Relaxed surfaces of MnP (Pnma)

Miller indices refer to the conventional cell with roughly a = 5.3 Å, b = 3.2 Å, c = 5.9 Å. A slab's termination, or an adsorbate's site, needn't be the most stable one. Unless it was free, the lattice is the bulk crystal's, which may come from another functional.

A (101) slab with C added as an adsorbate (1 C, 32 Mn and 32 P atoms, net moment 2.4 μB), relaxed in r2SCAN with the first 32 atoms held:
65
Lattice="6.4325 0 0 0 7.8749 0 0 0 28.9795" pbc="T T F"
P 0.804 4.745 5.854
P 4.02 4.745 5.854
P 0.804 1.318 6.363
P 4.02 1.318 6.363
Mn 2.412 3.141 6.499
Mn 5.628 3.141 6.499
Mn 0.804 6.934 6.667
Mn 4.02 6.934 6.667
Mn 2.412 0.885 8.068
Mn 5.628 0.885 8.068
Mn 0.804 4.82 8.192
Mn 4.02 4.82 8.192
P 2.412 6.501 8.362
P 5.628 6.501 8.362
P 2.412 3.167 8.843
P 5.628 3.167 8.843
P 0.804 1.222 9.765
P 4.02 1.222 9.765
P 0.804 5.788 10.375
P 4.02 5.788 10.375
Mn 0.804 3.491 10.541
Mn 4.02 3.491 10.541
Mn 2.412 7.481 10.532
Mn 5.628 7.481 10.532
Mn 0.804 1.332 12.046
Mn 4.02 1.332 12.046
Mn 2.412 5.284 12.036
Mn 5.628 5.284 12.036
P 2.412 3.014 12.242
P 5.628 3.014 12.242
P 2.412 7.557 12.799
P 5.628 7.557 12.799
P 0.804 5.636 13.681
P 4.02 5.638 13.686
P 0.804 2.306 14.24
P 4.02 2.302 14.24
Mn 0.804 0.038 14.444
Mn 4.02 0.036 14.447
Mn 2.414 3.985 14.427
Mn 5.626 3.985 14.427
Mn 2.412 1.82 15.935
Mn 5.629 1.82 15.935
Mn 0.804 5.712 15.943
Mn 4.02 5.713 15.962
P 2.412 7.402 16.104
P 5.628 7.402 16.104
P 2.409 4.092 16.702
P 5.632 4.092 16.702
P 0.804 2.149 17.634
P 4.02 2.16 17.608
P 0.804 6.714 18.061
P 4.02 6.686 18.153
Mn 2.413 0.497 18.286
Mn 5.628 0.497 18.286
Mn 0.804 4.431 18.386
Mn 4.02 4.434 18.405
Mn 4.02 2.187 19.933
Mn 2.29 6.241 19.868
Mn 5.751 6.241 19.868
Mn 0.804 2.199 19.974
P 2.432 3.974 20.075
P 5.609 3.974 20.075
P 2.414 0.585 20.584
P 5.627 0.585 20.584
C 0.804 6.179 20.796

A (101) slab with O added as an adsorbate (32 Mn, 1 O and 32 P atoms, net moment 0.6 μB), relaxed in r2SCAN with the first 32 atoms held:
65
Lattice="6.4325 0 0 0 7.8749 0 0 0 28.9795" pbc="T T F"
P 0.804 4.745 5.854
P 4.02 4.745 5.854
P 0.804 1.318 6.363
P 4.02 1.318 6.363
Mn 2.412 3.141 6.499
Mn 5.628 3.141 6.499
Mn 0.804 6.934 6.667
Mn 4.02 6.934 6.667
Mn 2.412 0.885 8.068
Mn 5.628 0.885 8.068
Mn 0.804 4.82 8.192
Mn 4.02 4.82 8.192
P 2.412 6.501 8.362
P 5.628 6.501 8.362
P 2.412 3.167 8.843
P 5.628 3.167 8.843
P 0.804 1.222 9.765
P 4.02 1.222 9.765
P 0.804 5.788 10.375
P 4.02 5.788 10.375
Mn 0.804 3.491 10.541
Mn 4.02 3.491 10.541
Mn 2.412 7.481 10.532
Mn 5.628 7.481 10.532
Mn 0.804 1.332 12.046
Mn 4.02 1.332 12.046
Mn 2.412 5.284 12.036
Mn 5.628 5.284 12.036
P 2.412 3.014 12.242
P 5.628 3.014 12.242
P 2.412 7.557 12.799
P 5.628 7.557 12.799
P 0.804 5.64 13.682
P 4.02 5.641 13.693
P 0.804 2.306 14.235
P 4.021 2.303 14.237
Mn 0.804 0.035 14.447
Mn 4.02 0.035 14.448
Mn 2.414 3.988 14.422
Mn 5.626 3.988 14.422
Mn 2.407 1.821 15.922
Mn 5.633 1.821 15.922
Mn 0.804 5.716 15.949
Mn 4.021 5.725 15.98
P 2.411 7.41 16.115
P 5.629 7.41 16.114
P 2.407 4.087 16.696
P 5.634 4.086 16.695
P 0.804 2.14 17.617
P 4.02 2.145 17.584
P 0.804 6.712 18.07
P 4.021 6.685 18.236
Mn 2.406 0.508 18.294
Mn 5.635 0.508 18.293
Mn 0.804 4.416 18.369
Mn 4.021 4.425 18.389
Mn 4.02 2.206 19.865
Mn 0.806 2.204 19.954
Mn 2.211 6.247 19.955
Mn 5.83 6.248 19.954
P 2.432 3.959 20.051
P 5.61 3.958 20.053
P 2.477 0.643 20.593
P 5.566 0.644 20.593
O 0.805 6.221 21.081

A (101) slab (32 Mn and 32 P atoms), relaxed in r2SCAN with the first 32 atoms held:
64
Lattice="6.4325 0 0 0 7.8749 0 0 0 28.9795" pbc="T T F"
P 0.804 4.745 5.854
P 4.02 4.745 5.854
P 0.804 1.318 6.363
P 4.02 1.318 6.363
Mn 2.412 3.141 6.499
Mn 5.628 3.141 6.499
Mn 0.804 6.934 6.667
Mn 4.02 6.934 6.667
Mn 2.412 0.885 8.068
Mn 5.628 0.885 8.068
Mn 0.804 4.82 8.192
Mn 4.02 4.82 8.192
P 2.412 6.501 8.362
P 5.628 6.501 8.362
P 2.412 3.167 8.843
P 5.628 3.167 8.843
P 0.804 1.222 9.765
P 4.02 1.222 9.765
P 0.804 5.788 10.375
P 4.02 5.788 10.375
Mn 0.804 3.491 10.541
Mn 4.02 3.491 10.541
Mn 2.412 7.481 10.532
Mn 5.628 7.481 10.532
Mn 0.804 1.332 12.046
Mn 4.02 1.332 12.046
Mn 2.412 5.284 12.036
Mn 5.628 5.284 12.036
P 2.412 3.014 12.242
P 5.628 3.014 12.242
P 2.412 7.557 12.799
P 5.628 7.557 12.799
P 0.804 5.637 13.681
P 4.02 5.637 13.681
P 0.804 2.303 14.241
P 4.02 2.304 14.239
Mn 0.804 0.035 14.445
Mn 4.02 0.034 14.443
Mn 2.412 3.986 14.433
Mn 5.629 3.986 14.433
Mn 2.414 1.826 15.938
Mn 5.627 1.826 15.938
Mn 0.804 5.713 15.95
Mn 4.02 5.714 15.949
P 2.415 7.406 16.106
P 5.626 7.406 16.106
P 2.413 4.094 16.715
P 5.628 4.094 16.715
P 0.804 2.149 17.635
P 4.02 2.146 17.638
P 0.804 6.691 18.122
P 4.02 6.694 18.12
Mn 2.41 0.497 18.29
Mn 5.631 0.497 18.29
Mn 0.804 4.428 18.41
Mn 4.02 4.428 18.411
Mn 2.414 6.257 19.816
Mn 5.626 6.257 19.816
Mn 0.804 2.177 19.975
Mn 4.02 2.179 19.981
P 2.412 3.997 20.124
P 5.629 3.997 20.124
P 2.41 0.574 20.629
P 5.631 0.574 20.629
